Relaxed surfaces of MoW4O12 (C2/m)

Miller indices refer to the conventional cell with roughly a = 8.9 Å, b = 6.9 Å, c = 7.4 Å, beta = 117.9°. A slab's termination, or an adsorbate's site, needn't be the most stable one. Unless it was free, the lattice is the bulk crystal's, which may come from another functional.

A (001) slab (2 Mo, 24 O and 8 W atoms, net moment 0.2 μB), relaxed in r2SCAN with the first 12 atoms held:
34
Lattice="5.587 0 0 -1.4901 5.3846 0 0 0 26.2547" pbc="T T F"
W 2.552 2.309 11.084
W 5.516 0.054 11.916
O 1.063 1.632 11.887
O 2.808 3.925 11.887
O -0.119 4.341 11.902
O 3.833 1.334 12.299
O 5.421 0.126 13.956
W 3.738 1.406 14.339
O 2.297 2.504 14.353
O -0.63 2.92 14.367
O 1.115 5.213 14.367
W -0.375 4.536 15.171
O 2.775 2.139 7.549
O -0.33 4.502 7.645
O -0.023 1.803 7.734
O 2.353 4.926 7.734
W 1.101 3.413 7.863
W 4.002 1.206 8.475
O 1.484 3.122 9.73
Mo -0.171 4.381 9.71
O 2.62 0.668 9.854
O 4.152 2.681 9.854
O 5.263 0.246 10.009
O 3.991 1.214 16.246
O 1.047 0.792 16.401
O 3.612 4.164 16.401
Mo 2.348 2.464 16.545
O 0.693 3.723 16.525
W 5.253 0.254 17.78
W 1.076 3.432 18.392
O -0.176 1.919 18.521
O 2.201 5.042 18.521
O 2.508 2.343 18.61
O -0.598 4.706 18.705

A (10-1) slab (4 Mo, 48 O and 16 W atoms, net moment 1 μB), relaxed in r2SCAN with the first 28 atoms held:
68
Lattice="6.7659 0 0 0 8.6786 0 0 0 27.8452" pbc="T T F"
O 1.441 1.253 12.235
O 5.325 1.253 12.235
O 1.441 4.521 12.236
W 3.383 4.534 12.177
O 5.325 4.521 12.236
W 0 5.636 12.171
O 1.266 7.226 12.236
Mo 3.383 7.226 12.236
O 5.5 7.226 12.236
W 0 0.139 12.3
W 3.383 1.24 12.294
O 3.383 2.866 13.532
O 3.383 0.049 13.66
O 3.383 5.747 13.727
O 0 5.81 14.118
O 0 2.829 14.186
O 0 0.012 14.313
W 3.383 2.74 15.545
W 0 1.638 15.551
O 1.942 1.625 15.61
O 4.824 1.625 15.61
Mo 0 4.331 15.61
O 2.117 4.331 15.61
O 4.649 4.331 15.61
O 1.942 7.036 15.609
O 4.824 7.036 15.609
W 3.383 5.921 15.674
W 0 7.023 15.668
O 0 2.779 7.191
O 0 8.542 7.301
O 0 5.759 7.654
W 0 4.075 8.399
O 1.982 4.065 8.558
O 4.784 4.065 8.558
Mo 0 1.218 8.692
O 2.136 1.38 8.701
O 4.63 1.38 8.701
W 0 7.366 8.814
O 1.943 7.367 8.788
O 4.823 7.367 8.788
W 3.383 8.463 8.914
W 3.383 2.998 8.98
O 0 2.925 9.847
O 0 0.001 10.34
O 0 5.836 10.257
O 3.383 0.005 10.742
O 3.383 5.698 10.79
O 3.383 2.912 10.884
O 0 8.645 16.961
O 0 2.873 17.103
O 0 5.859 17.055
O 3.383 2.877 17.505
O 3.383 5.721 17.589
O 3.383 8.632 17.999
W 0 3.094 18.932
W 0 8.558 18.866
W 3.383 4.19 19.031
O 1.247 1.498 19.144
O 5.519 1.498 19.144
O 1.44 4.19 19.057
O 5.326 4.19 19.057
Mo 3.383 1.66 19.153
O 1.401 7.492 19.287
O 5.365 7.492 19.287
W 3.383 7.482 19.447
O 3.383 5.798 20.191
O 3.383 3.015 20.544
O 3.383 0.099 20.654

A (11-2) slab (4 Mo, 48 O and 16 W atoms, net moment 1.8 μB), relaxed in r2SCAN with the first 24 atoms held:
68
Lattice="5.587 0 0 0.4014 10.997 0 0 0 27.7988" pbc="T T F"
O 0.378 2.293 11.648
O 1.656 8.853 11.7
O 4.472 8.862 12.208
Mo 4.298 1.186 12.287
O 4.524 4.508 12.366
O 2.63 0.08 12.926
O 1.753 4.516 12.874
W 5.658 3.262 13.334
W 0.375 8.8 13.257
O 5.981 10.834 13.296
O 0.63 7.025 13.581
O 3.29 6.683 13.819
O 4.216 2.374 13.98
O 1.289 2.032 14.218
W 1.545 0.257 14.542
W 1.849 5.796 14.464
O 1.927 9.22 14.503
O 0.166 4.541 14.924
O 4.876 8.978 14.873
O 2.982 4.549 15.432
Mo 3.209 7.871 15.512
O 3.034 0.196 15.591
O 0.263 0.204 16.099
O 1.541 6.765 16.151
O 4.313 9.475 6.965
O 5.697 4.156 7.123
O 4.69 6.802 7.864
W 4.527 3.295 8.218
W 4.633 8.522 8.335
O 2.742 2.432 8.619
O 1.859 6.584 8.579
O 5.588 1.925 8.866
Mo 5.747 5.32 8.872
O 0.646 8.968 9.022
O 4.041 4.492 9.673
O 3.297 8.797 9.651
W 1.532 2.145 9.972
O 1.411 4.161 10.145
W 1.651 7.518 10.115
O 1.782 0.38 10.341
O 5.675 6.73 10.469
O 4.805 10.977 10.574
O 2.735 6.396 11.109
O 3.028 2.523 11.317
W 3.01 4.545 11.341
W 3.351 10.144 11.269
W 4.496 4.512 16.458
O 4.478 6.535 16.482
W 4.557 9.91 16.53
O 4.772 2.662 16.69
O 3.102 9.077 17.225
O 1.831 2.328 17.33
O 5.724 8.677 17.458
W 0.268 1.539 17.684
O 0.508 4.896 17.654
W 0.388 6.912 17.827
O 4.209 0.26 18.148
O 3.465 4.565 18.126
O 1.273 0.09 18.777
Mo 1.759 3.738 18.927
O 1.919 7.132 18.933
O 5.648 2.474 19.22
O 4.764 6.625 19.179
W 2.873 0.536 19.464
W 2.979 5.763 19.581
O 2.816 2.255 19.935
O 1.81 4.901 20.676
O 3.594 10.579 20.834

A (110) slab (3 Mo, 36 O and 12 W atoms, net moment 4.8 μB), relaxed in r2SCAN with the first 21 atoms held:
51
Lattice="5.587 0 0 -2.5788 6.8717 0 0 0 29.8182" pbc="T T F"
O -1.371 5.435 12.127
O 1.289 5.54 12.53
Mo -1.289 3.436 12.658
O 1.719 1.332 12.786
O 4.379 1.437 13.189
O 2.63 3.653 13.917
W 2.937 1.736 14.244
O -0.008 3.917 14.273
W 1.545 5.231 14.309
O 3.034 6.195 14.728
O 0.263 6.674 14.896
O 1.255 1.735 15.581
O 4.071 2.215 15.748
W -0.027 3.178 16.168
O 1.526 4.492 16.204
W -1.419 6.673 16.232
O -1.112 4.756 16.559
O 5.305 0.1 17.288
O 2.378 0.206 17.691
Mo 2.807 4.973 17.818
O 0.229 2.869 17.946
O 2.716 3.477 7.421
Mo 1.742 1.561 7.487
O 3.088 0.217 7.615
O 0.223 0.293 7.838
W 4.4 0.298 8.979
O 4.166 2.122 9.028
O 1.443 2.433 9.197
W 3.069 3.74 9.182
O -1.036 4.769 9.502
O 1.756 5.229 9.603
O 2.767 0.242 10.435
O 0.025 0.585 10.537
W 1.412 1.631 11.028
O 2.953 3.055 11.058
W 0.073 5.192 11.057
O 0.336 3.241 11.378
O 2.868 2.946 18.395
O 1.175 5.278 19.05
O -1.499 5.464 19.216
W 0.063 6.781 19.517
W 1.565 3.408 19.562
O 4.006 0.979 20.078
O 1.365 1.364 20.114
O -0.307 3.317 20.659
W 3.758 4.706 20.932
O -0.189 5.92 21.124
W -0.208 1.351 21.301
O 2.495 3.371 21.283
O 2.904 6.193 21.525
O -0.433 1.687 22.943
